Relaxed structures: R-3m NaErS2(10-14) on Pm-3m SrTiO3(100)

1 cell of NaErS2(10-14) on 2 of SrTiO3(100), with [1-210] along [010]; the film is strained by −0.3% and −1.9% in the plane and +0.9% along its normal. The learned potential PET-MAD placed the film on the substrate, for up to three pairs of terminations. DFT then relaxed up to 6 Å on each side of the interface, with the rest of the substrate held and the rest of the film rigid, and the same atoms of each slab alone.

The interface (7 Er, 7 Na, 30 O, 14 S, 10 Sr and 10 Ti atoms), relaxed in r2SCAN+rVV10:
78
Lattice="3.902 0 0 0 7.804 0 0 0 50.4" pbc="T T F"
O 1.948 1.948 6.704
O 1.948 5.85 6.704
Sr 0.004 0.002 6.912
Sr 0.004 3.904 6.912
O 3.901 1.949 8.65
Ti 1.952 1.952 8.604
O 1.95 3.9 8.649
Ti 1.952 5.854 8.604
O 3.901 5.851 8.65
O 1.95 7.802 8.649
O 1.95 1.949 10.616
O 1.95 5.851 10.616
Sr 0.002 0.001 10.658
Sr 0.002 3.903 10.658
O 1.951 0 12.55
O 0 1.951 12.55
Ti 1.951 1.951 12.55
O 1.951 3.902 12.55
O 0 5.853 12.55
Ti 1.951 5.853 12.55
Sr 0 0 14.501
O 1.951 1.951 14.501
Sr 0 3.902 14.501
O 1.951 5.853 14.501
O 1.951 0 16.453
O 0 1.951 16.453
Ti 1.951 1.951 16.453
O 1.951 3.902 16.453
O 0 5.853 16.453
Ti 1.951 5.853 16.453
Sr 0 0 18.403
O 1.951 1.951 18.403
Sr 0 3.902 18.403
O 1.951 5.853 18.403
O 1.952 0.006 20.322
Ti 1.943 1.941 20.342
O 0.002 5.846 20.349
O 0.003 1.96 20.355
O 1.952 3.9 20.38
Ti 1.942 5.852 20.361
O 1.959 1.9 22.307
Sr 3.89 3.908 22.294
O 1.956 5.914 22.294
Sr 3.891 7.782 22.29
O 1.951 3.904 24.118
Ti 1.919 1.965 24.225
O 0.006 6.012 24.25
O 0.01 1.804 24.258
Ti 1.938 5.782 24.28
O 1.962 0.013 24.375
Er 3.898 7.788 25.99
Na 0.002 3.925 26.629
S 1.958 1.897 26.671
S 1.954 5.927 26.657
S 0.005 7.765 29.042
Er 1.956 1.738 29.367
Na 1.956 5.742 29.423
S 0.005 3.646 29.479
S 1.957 1.744 32.055
Er 0.005 3.651 32.161
Na 0.005 7.553 32.163
S 1.955 5.56 32.271
S 0.006 3.634 34.871
Na 1.956 1.639 34.979
Er 1.956 5.541 34.977
S 0.004 7.45 35.087
S 1.957 5.523 37.687
Na 0.005 3.528 37.794
Er 0.005 7.43 37.793
S 1.955 1.535 37.903
S 0.005 7.45 40.545
Er 1.956 1.514 40.661
S 0.004 3.425 40.684
Na 1.955 5.449 40.666
Er 0.005 3.559 43.331
S 1.958 1.636 43.402
Na 0.008 7.338 43.491
S 1.958 5.322 43.642

The strained slab of R-3m NaErS2(10-14) alone (7 Er, 7 Na and 14 S atoms), relaxed in r2SCAN+rVV10:
28
Lattice="3.902 0 0 0 7.804 0 0 0 30.72" pbc="T T F"
S 1.955 5.854 6.764
Na 0.004 3.805 6.874
S 1.955 1.681 6.996
Er 0.004 7.592 7.082
Er 1.955 1.801 9.711
Na 1.955 5.666 9.687
S 0.004 7.717 9.684
S 0.004 3.643 9.826
S 1.956 1.773 12.434
Er 0.004 3.68 12.541
Na 0.004 7.582 12.542
S 1.954 5.589 12.65
S 0.005 3.662 15.25
Na 1.955 1.667 15.357
Er 1.955 5.569 15.356
S 0.003 7.478 15.466
S 1.956 5.552 18.066
Na 0.004 3.557 18.173
Er 0.004 7.459 18.172
S 1.954 1.564 18.282
S 0.004 7.479 20.924
Er 1.955 1.543 21.04
Na 1.954 5.478 21.045
S 0.003 3.453 21.063
Er 0.004 3.587 23.71
S 1.957 1.664 23.78
Na 0.007 7.367 23.87
S 1.957 5.351 24.021

The interface (7 Er, 7 Na, 30 O, 14 S, 10 Sr and 10 Ti atoms), relaxed in r2SCAN+rVV10:
78
Lattice="3.902 0 0 0 7.804 0 0 0 50.4" pbc="T T F"
O 1.989 0.035 6.572
O 0.046 1.979 6.578
O 1.989 3.937 6.572
O 0.046 5.881 6.578
Ti 1.89 1.905 6.666
Ti 1.89 5.806 6.666
Sr 3.867 3.886 8.406
Sr 3.867 7.787 8.406
O 1.97 1.957 8.506
O 1.97 5.859 8.506
O 1.979 0.001 10.457
Ti 1.908 1.948 10.474
O 0.022 1.952 10.456
O 1.979 3.902 10.457
Ti 1.908 5.85 10.474
O 0.022 5.854 10.456
Sr 0 0 12.396
O 1.951 1.951 12.396
Sr 0 3.902 12.396
O 1.951 5.853 12.396
O 1.951 0 14.347
O 0 1.951 14.347
Ti 1.951 1.951 14.347
O 1.951 3.902 14.347
O 0 5.853 14.347
Ti 1.951 5.853 14.347
Sr 0 0 16.298
O 1.951 1.951 16.298
Sr 0 3.902 16.298
O 1.951 5.853 16.298
O 1.951 0 18.249
O 0 1.951 18.249
Ti 1.951 1.951 18.249
O 1.951 3.902 18.249
O 0 5.853 18.249
Ti 1.951 5.853 18.249
Sr 3.901 0.024 20.161
O 1.951 1.954 20.166
Sr 3.901 3.878 20.161
O 1.952 5.852 20.22
O 0 1.948 22.081
O 1.952 3.922 22.143
O 1.952 7.787 22.134
Ti 1.951 1.948 22.19
O 0.001 5.856 22.199
Ti 1.949 5.856 22.171
Sr 3.901 0.039 23.898
Sr 0 3.861 23.883
O 1.952 1.942 24.043
O 1.952 5.873 24.256
Er 1.952 5.815 26.519
Na 1.952 1.991 26.654
S 0.001 4.004 26.693
S 0.001 7.726 26.74
S 1.952 5.908 29.316
Na 0.001 3.871 29.501
Er 0.001 7.729 29.483
S 1.952 1.801 29.57
S 0.002 7.728 32.17
Er 1.952 1.83 32.277
Na 1.952 5.732 32.278
S 0 3.739 32.386
S 1.953 1.813 34.986
Er 0.001 3.72 35.093
Na 0.001 7.622 35.094
S 1.951 5.629 35.202
S 0.002 3.702 37.802
Na 1.952 1.708 37.91
Er 1.952 5.609 37.909
S 0 7.518 38.018
S 1.952 5.629 40.66
S 1.952 1.604 40.799
Na 0 3.629 40.781
Er 0.001 7.498 40.776
Er 1.952 1.738 43.447
S 0.003 7.619 43.517
Na 1.955 5.517 43.607
S 0.003 3.501 43.758
